Relaxed surfaces of NaSr7Ir4Ta4O24 (P1)

Miller indices refer to the conventional cell with roughly a = 7.9 Å, b = 7.9 Å, c = 7.9 Å, alpha = 90.0°, beta = 90.0°, gamma = 90.4°. A slab's termination, or an adsorbate's site, needn't be the most stable one. Unless it was free, the lattice is the bulk crystal's, which may come from another functional.

A (100) slab (8 Ir, 2 Na, 48 O, 14 Sr and 8 Ta atoms, net moment 3.4 μB), relaxed in r2SCAN with the first 39 atoms held:
80
Lattice="7.9304 0 0 0.0031 7.9242 0 0 0 29.5666" pbc="T T F"
O 5.914 1.761 11.715
O 4.203 3.96 11.698
O 7.694 4.028 11.703
O 1.96 5.723 11.745
Ta 3.941 1.989 11.885
Ir 7.93 2.014 11.865
Ta 0.023 6 11.891
Ir 3.964 5.974 11.865
O 0.233 0.008 12.028
O 3.726 0.057 12.03
O 2.006 2.291 11.99
O 5.976 6.21 11.968
Sr 5.952 0.091 13.8
O 4.15 2.195 13.826
Sr 5.942 4.049 13.803
O 0.068 5.787 13.834
Na 1.983 0.014 13.882
O 7.733 2.195 13.875
Sr 1.985 3.985 13.913
O 3.889 5.805 13.874
O 4.215 0.027 15.703
O 7.669 0.07 15.72
O 1.956 1.817 15.654
Ta 0.024 2.005 15.817
Ir 3.964 2.03 15.837
O 5.914 5.756 15.761
Ta 3.937 6.018 15.815
Ir 7.926 5.992 15.842
O 2.001 6.212 15.929
O 5.98 2.242 16.022
O 0.23 3.979 15.986
O 3.731 4.042 15.997
Sr 5.938 0.083 17.768
O 0.178 1.884 17.799
Sr 5.949 4.071 17.786
O 4.059 6.164 17.799
O 3.79 1.884 17.858
Sr 1.975 3.974 17.876
O 7.833 6.177 17.861
O 1.982 1.998 7.711
Ir 3.987 2.002 7.72
O 4.002 7.916 7.718
O 0.007 0.053 7.82
O 6.006 2.019 7.903
O 3.969 4.012 7.896
O 5.925 5.933 7.865
Ir 0.02 5.955 7.934
Ta 0.061 1.967 7.973
O 0.042 3.931 8.034
O 2.044 5.966 8
Ta 3.994 5.985 7.972
Sr 5.919 0.07 9.723
Sr 5.946 3.959 9.746
O 0.174 1.856 9.845
Sr 2.047 3.908 9.798
O 4.069 6.117 9.844
Sr 2.02 7.916 9.831
O 3.794 1.849 9.942
O 7.817 6.183 9.871
Sr 1.985 0.021 17.845
O 5.92 1.808 19.644
O 4.194 3.999 19.649
O 7.672 4.074 19.646
O 1.954 5.749 19.745
Ta 3.931 2.026 19.886
Ir 7.926 2.07 19.855
Ta 0.005 6.045 19.886
Ir 3.968 6.003 19.861
O 5.973 6.285 19.948
O 0.243 0.058 20.027
O 3.758 0.084 19.994
O 2.002 2.331 19.965
Sr 6.059 0.29 21.642
Sr 5.907 4.122 21.623
Na 2.114 7.594 21.578
Sr 1.933 4.05 21.731
O 4.21 2.22 21.781
O 7.685 2.278 21.835
O 0.051 5.794 21.804
O 3.875 5.786 21.849

A (100) slab (8 Ir, 2 Na, 48 O, 14 Sr and 8 Ta atoms, net moment 3.4 μB), relaxed in r2SCAN with the first 39 atoms held:
80
Lattice="7.9304 0 0 0.0031 7.9242 0 0 0 29.5373" pbc="T T F"
Sr 5.938 0.083 11.669
O 0.178 1.884 11.7
Sr 5.949 4.071 11.687
O 4.059 6.164 11.699
Sr 1.983 0.02 11.777
O 3.79 1.884 11.759
Sr 1.975 3.974 11.776
O 7.833 6.177 11.761
O 5.911 1.802 13.569
O 4.2 4.001 13.552
O 7.691 4.069 13.557
O 1.957 5.764 13.599
Ta 3.938 2.029 13.739
Ir 7.927 2.055 13.719
Ta 0.02 6.041 13.745
Ir 3.961 6.015 13.719
O 2.003 2.332 13.844
O 5.973 6.251 13.822
O 0.23 0.049 13.882
O 3.723 0.098 13.884
Na 1.98 0.055 15.736
Sr 5.95 0.132 15.654
O 4.147 2.236 15.68
O 7.73 2.236 15.729
Sr 5.939 4.089 15.657
O 0.065 5.828 15.688
O 3.886 5.846 15.728
Sr 1.982 4.026 15.767
O 1.953 1.858 17.508
O 4.212 0.068 17.557
O 7.666 0.111 17.574
O 5.911 5.797 17.615
Ta 0.021 2.045 17.671
Ir 3.961 2.071 17.691
Ir 7.923 6.032 17.696
Ta 3.934 6.059 17.669
O 0.227 4.02 17.84
O 1.998 6.252 17.783
O 3.728 4.083 17.851
O 4.208 2.244 7.705
O 0.054 5.799 7.714
Sr 5.856 0.258 7.815
O 7.689 2.177 7.758
O 3.973 5.814 7.756
Sr 2.032 3.995 7.926
Sr 5.985 4.055 7.883
Na 1.735 7.753 8.037
O 1.96 1.806 9.503
O 4.211 0.042 9.599
O 7.644 0.067 9.58
Ta 0.031 2.006 9.668
Ir 3.969 2.045 9.696
O 5.924 5.769 9.706
Ta 3.952 6.028 9.667
Ir 7.923 5.986 9.7
O 2.003 6.199 9.782
O 5.981 2.261 9.918
O 0.254 3.975 9.855
O 3.731 4.051 9.884
O 5.983 2.287 17.927
O 4.069 6.193 19.618
Sr 5.902 0.121 19.728
O 0.231 1.899 19.688
O 3.777 1.94 19.712
O 7.814 6.194 19.717
Sr 2.008 0.029 19.817
Sr 1.977 4.08 19.828
Sr 5.87 4.146 19.759
O 5.877 2.078 21.505
O 7.881 4.117 21.527
Ta 3.916 2.058 21.582
Ir 7.903 2.091 21.618
Ta 7.876 6.08 21.59
O 7.91 0.072 21.733
O 1.998 2.113 21.75
O 3.958 4.032 21.667
O 1.923 6.027 21.691
O 3.93 0.128 21.833
Ir 3.941 6.042 21.841
O 5.946 6.05 21.818

A (001) slab (8 Ir, 2 Na, 48 O, 14 Sr and 8 Ta atoms, net moment 3.4 μB), relaxed in r2SCAN with the first 40 atoms held:
80
Lattice="7.9242 0 0 0.0408 7.9536 0 0 0 29.5371" pbc="T T F"
Sr 3.914 0.052 11.684
Sr 7.872 0.055 11.696
O 1.753 1.886 11.717
O 6.202 2.139 11.657
Sr 3.932 4.022 11.693
Sr 7.92 4.04 11.683
O 5.761 5.786 11.724
O 2.247 6.047 11.656
O 3.934 2.152 13.435
O 7.933 6.089 13.413
O 5.808 7.934 13.476
O 1.826 3.948 13.576
O 2.175 0.021 13.74
Ta 1.962 1.964 13.694
Ir 5.948 1.99 13.673
Ir 2.011 5.966 13.669
Ta 5.998 5.992 13.698
O 0.03 1.827 13.907
O 6.119 4.009 13.853
O 4.023 5.822 13.904
O 2.238 2.11 15.631
Sr 4.028 3.934 15.649
O 6.185 6.156 15.63
O 5.67 1.866 15.679
Sr 0.058 3.932 15.659
O 1.79 5.88 15.674
Na 0.064 7.927 15.657
Sr 4.017 7.896 15.658
O 7.904 1.827 17.4
O 3.959 5.813 17.404
O 6.118 3.952 17.465
Ir 1.987 1.991 17.635
Ta 5.972 1.972 17.614
Ta 1.983 5.995 17.61
Ir 5.971 5.973 17.638
O 2.196 7.936 17.561
O 1.837 4.011 17.732
O 5.765 0.03 17.823
O 4.001 2.159 17.875
O 0.05 6.107 17.89
O 5.663 1.943 7.728
O 2.248 2.197 7.678
O 1.948 5.743 7.723
O 5.997 6.038 7.67
Sr 4.034 0.023 7.837
Sr 0.187 3.903 7.852
Sr 4.031 3.939 7.853
Na 7.755 7.717 8.004
O 7.92 1.761 9.433
O 6.205 3.947 9.547
Ta 5.991 1.983 9.634
O 3.975 5.753 9.562
Ta 2.012 5.991 9.631
O 2.257 7.928 9.564
Ir 2.002 1.99 9.657
Ir 5.965 5.953 9.664
O 5.711 0.03 9.806
O 1.792 4.001 9.835
O 0.058 6.15 9.838
O 4.01 2.22 9.92
O 6.192 2.149 19.546
O 1.746 1.905 19.649
O 2.279 6.056 19.626
Sr 3.942 0.062 19.733
Sr 7.824 0.05 19.729
Sr 3.954 3.949 19.735
Sr 7.891 4.001 19.697
O 5.744 5.821 19.652
O 7.859 5.973 21.441
Ta 1.899 1.983 21.519
O 1.948 3.94 21.494
Ta 5.888 5.945 21.521
O 1.925 0.049 21.617
O 3.888 1.996 21.561
Ir 1.964 5.978 21.557
O 5.939 7.93 21.58
O 3.984 5.983 21.714
Ir 5.904 1.999 21.761
O 7.91 2.001 21.812
O 5.917 4.011 21.762

A (010) slab (8 Ir, 2 Na, 48 O, 14 Sr and 8 Ta atoms, net moment 3.4 μB), relaxed in r2SCAN with the first 38 atoms held:
80
Lattice="7.9304 0 0 -0.003 7.9537 0 0 0 29.5443" pbc="T T F"
O 5.98 2.14 11.689
O 4.147 7.898 11.724
O 7.73 7.947 11.725
Ta 0.024 1.934 11.925
Ir 3.964 1.955 11.9
Ir 7.927 5.936 11.895
Ta 3.938 5.956 11.921
O 1.956 1.77 12.112
O 0.178 3.916 12.056
O 3.79 3.975 12.057
O 5.911 5.785 12.148
Sr 5.949 7.861 13.828
O 4.215 1.81 13.902
O 7.669 1.827 13.859
Sr 5.938 3.876 13.856
Sr 1.983 3.984 13.92
O 0.23 6.089 13.903
O 3.723 6.091 13.853
Na 1.98 7.943 13.906
O 1.998 2.027 15.643
O 5.97 6.02 15.624
O 4.055 3.897 15.7
O 7.83 3.959 15.687
Ta 3.934 1.913 15.835
Ta 0.017 5.942 15.834
Ir 7.923 1.939 15.862
Ir 3.958 5.916 15.86
O 3.883 7.924 16.039
O 5.911 1.857 16.097
O 1.954 5.795 16.11
O 0.062 7.884 16.057
O 3.728 2.084 17.812
Sr 5.946 3.873 17.793
O 7.688 5.744 17.805
Sr 5.936 7.843 17.795
Sr 1.982 0 17.859
O 0.227 2.073 17.875
O 4.197 5.738 17.873
O 1.973 1.964 7.722
Ir 7.898 1.963 7.767
O 7.892 3.982 7.783
O 5.953 5.972 7.815
O 3.935 3.921 7.893
O 7.91 7.901 7.936
Ta 3.885 1.997 8.015
O 5.876 1.952 7.964
Ta 7.862 5.923 8.014
Ir 3.931 5.952 7.989
O 3.912 0.031 8.068
O 1.9 5.947 8.106
Sr 1.908 0.057 9.828
Sr 5.978 3.871 9.773
Sr 1.94 3.994 9.846
Sr 5.932 7.945 9.774
O 3.737 2.092 9.884
O 4.255 5.764 9.914
O 7.692 5.809 9.88
O 0.227 2.111 9.987
O 2.009 6.06 11.568
Sr 1.975 3.968 17.864
O 5.967 2.13 19.599
O 2.002 6.054 19.644
O 4.192 7.851 19.733
O 7.701 7.908 19.743
Ta 0.033 1.896 19.898
Ir 3.968 1.921 19.873
O 0.203 3.875 19.931
O 3.743 3.928 19.949
Ta 3.958 5.907 19.887
Ir 7.91 5.88 19.859
O 5.915 5.697 20.022
O 1.968 1.705 20.083
Na 1.865 7.648 21.546
Sr 5.928 3.806 21.643
Sr 1.938 4.07 21.701
Sr 5.935 7.889 21.661
O 4.284 1.911 21.832
O 7.617 1.912 21.793
O 3.815 5.923 21.81
O 0.1 5.889 21.869
